Relaxed crystal structures

CsAgTiO3 (C2/c), relaxed in HSE06:
{"group": "C2/c", "cell": {"a": 6.487, "b": 13.149, "c": 5.612, "beta": 101.27}, "sites": [["Cs", "4e", 0, 0.2497, 0.25], ["Ag", "4e", 0, 0.5292, 0.25], ["Ti", "4e", 0, 0.9542, 0.25], ["O", "4e", 0, 0.8241, 0.25], ["O", "8f", 0.1886, 0.018, 0.0726]]}

CsNaTiO3 (Cmcm), relaxed in HSE06:
{"group": "Cmcm", "cell": {"a": 6.01, "b": 11.379, "c": 5.603}, "sites": [["Cs", "4c", 0, 0.267, 0.25], ["Na", "4c", 0, 0.5715, 0.25], ["Ti", "4c", 0, 0.9518, 0.25], ["O", "4c", 0, 0.799, 0.25], ["O", "8e", 0.21, 0, 0]]}

CsAlTiO4 (F-43m), relaxed in HSE06:
{"group": "F-43m", "cell": {"a": 8.193}, "sites": [["Cs", "4a", 0, 0, 0], ["Al", "4c", 0.25, 0.25, 0.25], ["Ti", "4b", 0.5, 0.5, 0.5], ["O", "16e", 0.3732, 0.3732, 0.3732]]}

CsTiBO4 (F-43m), relaxed in HSE06:
{"group": "F-43m", "cell": {"a": 7.584}, "sites": [["Cs", "4a", 0, 0, 0], ["B", "4c", 0.25, 0.25, 0.25], ["Ti", "4b", 0.5, 0.5, 0.5], ["O", "16e", 0.3627, 0.3627, 0.3627]]}

Li2SrTiO4 (I-42m), relaxed in HSE06:
{"group": "I-42m", "cell": {"a": 5.3, "c": 6.855}, "sites": [["Li", "4d", 0, 0.5, 0.25], ["Sr", "2b", 0, 0, 0.5], ["Ti", "2a", 0, 0, 0], ["O", "8i", 0.1974, 0.1974, 0.1533]]}

Li2BaTiO4 (I-42m), relaxed in HSE06:
{"group": "I-42m", "cell": {"a": 5.427, "c": 7.202}, "sites": [["Li", "4d", 0, 0.5, 0.25], ["Ba", "2b", 0, 0, 0.5], ["Ti", "2a", 0, 0, 0], ["O", "8i", 0.1896, 0.1896, 0.151]]}

Li2SrTiO4 (P3121), relaxed in HSE06:
{"group": "P3_121", "cell": {"a": 5.17, "c": 12.768}, "sites": [["Sr", "3a", 0.4188, 0, "1/3"], ["Ti", "3b", 0.2803, 0, "5/6"], ["Li", "6c", 0.5823, 0.6518, 0.7541], ["O", "6c", 0.9079, 0.6719, 0.8348], ["O", "6c", 0.4604, 0.9522, 0.7199]]}

Li2SrTiO4 (P63cm), relaxed in HSE06:
{"group": "P6_3cm", "cell": {"a": 8.144, "c": 10.807}, "sites": [["Sr", "6c", 0.5246, 0, 0.9], ["Ti", "2a", 0, 0, 0.0116], ["Ti", "4b", "1/3", "2/3", 0.1742], ["Li", "6c", 0.2071, 0, 0.784], ["Li", "6c", 0.264, 0, 0.1444], ["O", "2a", 0, 0, 0.183], ["O", "4b", "1/3", "2/3", 1.0072], ["O", "6c", 0.2125, 0, 0.9667], ["O", "12d", 0.4324, 0.211, 0.2406]]}
